Relaxed crystal structures

NaNi5O6 (C2/m), relaxed in r2SCAN:
{"group": "C2/m", "cell": {"a": 5.153, "b": 8.858, "c": 5.14, "beta": 110.18}, "sites": [["Na", "2a", 0, 0, 0], ["Ni", "2d", 0, 0.5, 0.5], ["Ni", "4g", 0, 0.3313, 0], ["Ni", "4h", 0, 0.1646, 0.5], ["O", "4i", 0.2529, 0, 0.7223], ["O", "8j", 0.2286, 0.3195, 0.7401]]}

Na2Ni3O6 (C2/m), relaxed in r2SCAN:
{"group": "C2/m", "cell": {"a": 4.925, "b": 8.614, "c": 5.586, "beta": 106.45}, "sites": [["Ni", "2a", 0, 0, 0], ["Ni", "4g", 0, 0.3343, 0], ["Na", "4h", 0, 0.1621, 0.5], ["O", "4i", 0.7092, 0, 0.1859], ["O", "8j", 0.2341, 0.1783, 0.185]]}

Mg3Ni4O8 (R-3m), relaxed in r2SCAN:
{"group": "R-3m", "cell": {"a": 5.892, "c": 14.274}, "sites": [["Ni", "3a", 0, 0, 0], ["Mg", "9e", 0.5, 0, 0], ["Ni", "9d", 0.5, 0, 0.5], ["O", "6c", 0, 0, 0.2519], ["O", "18h", 0.1506, 0.8494, 0.0762]]}

NaNi2O4 (P2/m), relaxed in r2SCAN:
{"group": "P2/m", "cell": {"a": 4.97, "b": 2.798, "c": 5.746, "beta": 108.34}, "sites": [["Ni", "1a", 0, 0, 0], ["Ni", "1e", 0.5, 0.5, 0], ["Na", "1g", 0.5, 0, 0.5], ["O", "2m", 0.7066, 0, 0.1877], ["O", "2n", 0.2362, 0.5, 0.1699]]}

Cd3Ni4O8 (R-3m), relaxed in r2SCAN:
{"group": "R-3m", "cell": {"a": 6.308, "c": 14.579}, "sites": [["Ni", "3a", 0, 0, 0], ["Cd", "9e", 0.5, 0, 0], ["Ni", "9d", 0.5, 0, 0.5], ["O", "6c", 0, 0, 0.2393], ["O", "18h", 0.1372, 0.8628, 0.0795]]}

Ni3O2(BO3) (P2/m), relaxed in r2SCAN:
{"group": "P2/m", "cell": {"a": 10.449, "b": 2.948, "c": 5.278, "beta": 95.02}, "sites": [["Ni", "1a", 0, 0, 0], ["Ni", "1f", 0, 0.5, 0.5], ["Ni", "1d", 0.5, 0, 0], ["Ni", "1g", 0.5, 0, 0.5], ["Ni", "2n", 0.2758, 0.5, 0.208], ["B", "2m", 0.2362, 0, 0.7031], ["O", "2n", 0.0905, 0.5, 0.1757], ["O", "2m", 0.105, 0, 0.6857], ["O", "2m", 0.3027, 0, 0.9409], ["O", "2m", 0.3002, 0, 0.4855], ["O", "2n", 0.465, 0.5, 0.2427]]}

Mg3Ni4O8 (R-3m), relaxed in PBE+U:
{"group": "R-3m", "cell": {"a": 5.976, "c": 14.546}, "sites": [["Ni", "3a", 0, 0, 0], ["Mg", "9e", 0.5, 0, 0], ["Ni", "9d", 0.5, 0, 0.5], ["O", "6c", 0, 0, 0.2522], ["O", "18h", 0.1512, 0.8488, 0.0754]]}
